Relaxed surfaces of BeSnGa2P4 (I-42m)

Miller indices refer to the conventional cell with roughly a = 5.4 Å, c = 10.8 Å. A slab's termination, or an adsorbate's site, needn't be the most stable one. Unless it was free, the lattice is the bulk crystal's, which may come from another functional.

A (110) slab (3 Be, 6 Ga, 12 P and 3 Sn atoms), relaxed in r2SCAN with the first 8 atoms held:
24
Lattice="6.6615 0 0 -2.2384 6.2741 0 0 0 24.0728" pbc="T T F"
Sn 0 0 10.978
P 0.113 2.509 10.978
Be 2.212 3.137 10.978
P 2.098 5.324 10.978
P 3.318 2.357 12.7
Ga 3.331 0 12.897
Ga -1.119 3.137 12.897
P -1.132 5.494 13.095
P -0.211 2.247 6.976
P 2.236 5.717 6.976
Sn 1.929 3.336 7.504
Be 6.39 0.191 7.573
P -1.126 5.49 8.861
Ga -1.09 3.127 9.005
Ga 1.112 6.25 9.005
P 3.364 2.324 9.26
P -0.101 2.161 14.817
Sn 2.201 3.144 14.837
P 2.354 5.643 14.817
Be -2.192 6.241 14.902
Ga 3.013 0.175 16.32
Ga 5.271 3.377 16.32
P -1.28 5.598 16.828
P 3.255 2.401 17

A (102) slab (6 Be, 12 Ga, 24 P and 6 Sn atoms), relaxed in r2SCAN:
48
Lattice="5.4281 0 0 0 15.3762 0 0 0 24.0987" pbc="T T F"
P 1.233 3.931 7.026
P 1.456 7.804 6.989
P 1.392 11.384 7.092
P 1.138 15.226 7.121
Sn 2.435 1.841 7.631
Be 2.441 9.618 7.648
Ga 2.42 13.338 7.648
Ga 2.442 5.839 7.662
Ga 0.102 11.526 9.035
P 4.286 13.558 9.048
Ga 0.078 3.846 9.135
Sn 0.097 7.739 9.089
P 3.999 9.724 9.082
Be 0.085 15.364 9.107
P 4.308 1.806 9.268
P 4.062 5.693 9.309
P 1.305 0.086 10.959
P 1.573 3.953 10.986
Ga 2.789 1.927 11.131
Be 2.794 5.782 11.125
Ga 2.785 9.618 11.118
P 1.266 11.441 11.146
Sn 2.799 13.428 11.093
P 1.559 7.592 11.156
P 4.273 9.724 12.943
Ga 0.075 0.013 12.968
Sn 0.085 3.888 13.006
P 3.98 5.875 12.953
Ga 0.071 7.698 12.981
Be 0.08 11.533 12.974
P 4.019 1.853 13.14
P 4.287 13.363 13.112
P 1.594 0.133 14.831
P 1.347 11.623 14.79
Be 2.799 1.951 14.991
P 1.285 7.592 15.017
Sn 2.811 9.577 15.01
Ga 2.792 13.47 14.963
P 1.572 3.758 15.051
Ga 2.816 5.79 15.064
Ga 5.156 11.477 16.437
Sn 5.149 0.098 16.468
Ga 5.134 3.978 16.45
Be 5.155 7.698 16.451
P 3.852 2.09 16.978
P 4.106 5.932 17.007
P 4.17 9.512 17.109
P 3.947 13.385 17.073

A (211) slab (5 Be, 10 Ga, 20 P and 5 Sn atoms), relaxed in r2SCAN with the first 15 atoms held:
40
Lattice="6.6615 0 0 0.0269 10.1638 0 0 0 26.0114" pbc="T T F"
P 2.352 2.036 10.931
Ga 3.358 7.99 11.286
P 1.133 8.637 11.763
Sn 2.238 4.36 11.879
P 6.574 5.24 12.237
Ga 1.119 0.731 12.471
P 5.556 1.527 12.583
Be 0.027 7.265 13.063
P 4.59 7.846 13.3
Ga 5.569 3.635 13.656
P 3.344 4.283 14.133
Sn 4.45 0.006 14.248
P 2.125 0.885 14.607
Ga 3.358 6.54 14.84
P 1.133 7.337 14.952
P 1.975 3.834 7.347
Sn 3.972 2.486 7.647
P 0.974 0.044 7.694
Ga 3.213 10.142 8.132
P 0.038 6.372 8.351
Be 1.95 5.516 8.646
Ga 1.096 2.161 8.848
Sn 0.146 8.594 9.435
P 5.605 2.892 9.459
P 4.486 9.546 9.932
Ga 5.63 5.181 10.05
P 3.361 5.892 10.204
Be 4.466 1.459 10.724
Be 2.274 2.886 15.524
P 0.159 3.495 15.729
Ga 1.182 9.396 16.123
P 5.527 10.134 16.561
Sn 0.185 5.854 16.666
Ga 5.16 2.299 16.868
P 4.535 6.693 16.917
Be 4.126 8.688 17.379
P 3.102 2.903 17.619
Ga 3.097 5.19 17.895
P 2.189 8.774 18.185
P 1.487 6.699 18.703

A (103) slab (8 Be, 16 Ga, 32 P and 8 Sn atoms), relaxed in r2SCAN:
64
Lattice="5.4281 0 0 0 19.5895 0 0 0 26.3491" pbc="T T F"
P 3.927 5.053 7.214
Sn 4.83 2.648 7.31
P 2.201 13.89 7.939
P 3.989 8.932 8.01
P 1.59 18.248 8.025
Ga 5.013 6.835 8.225
Ga 2.65 16.167 8.482
P 1.512 2.433 8.848
Be 2.51 0.436 8.884
Be 4.864 10.628 8.956
P 3.881 12.673 9.08
Ga 2.706 4.514 9.167
Ga 0.288 14.146 9.545
P 1.238 6.334 9.779
Sn 2.606 8.442 10.036
P 4.3 16.007 10.065
Sn 0.208 18.087 10.107
P 4.052 0.452 10.368
P 1.078 10.452 10.451
Ga 0.059 2.305 10.756
P 4.208 4.304 11.023
Ga 2.696 12.129 11.068
P 1.539 14.079 11.513
Be 5.376 6.09 11.551
Be 2.874 15.807 11.81
P 4.123 7.865 12.028
P 1.658 17.603 12.132
Ga 2.864 0.015 12.402
Ga 5.391 9.811 12.467
P 1.3 1.79 12.703
Sn 2.708 3.837 12.967
P 3.906 11.563 13.003
P 1.192 5.825 13.346
Sn 5.423 13.552 13.382
P 4.014 15.599 13.646
Ga 2.677 7.577 13.882
Ga 0.15 17.373 13.947
P 4.372 19.374 14.217
P 1.409 9.523 14.321
Be 0.16 1.581 14.539
P 4.253 3.309 14.836
Be 2.662 11.299 14.798
Ga 5.41 5.26 15.281
P 1.494 13.084 15.326
Ga 2.773 15.083 15.593
P 3.792 6.936 15.898
P 1.338 16.936 15.981
Sn 2.922 18.891 16.242
P 1.585 1.381 16.284
Sn 5.32 8.946 16.314
P 3.952 11.054 16.571
Ga 3.002 3.242 16.804
Ga 5.42 12.874 17.182
P 1.167 4.716 17.269
Be 2.15 6.76 17.393
P 4.226 14.955 17.501
Be 5.224 16.952 17.465
Ga 5.364 1.222 17.867
Ga 2.299 10.553 18.124
P 1.275 8.456 18.339
P 4.304 18.729 18.324
P 4.915 3.498 18.41
Sn 2.116 14.74 19.04
P 1.213 12.335 19.135
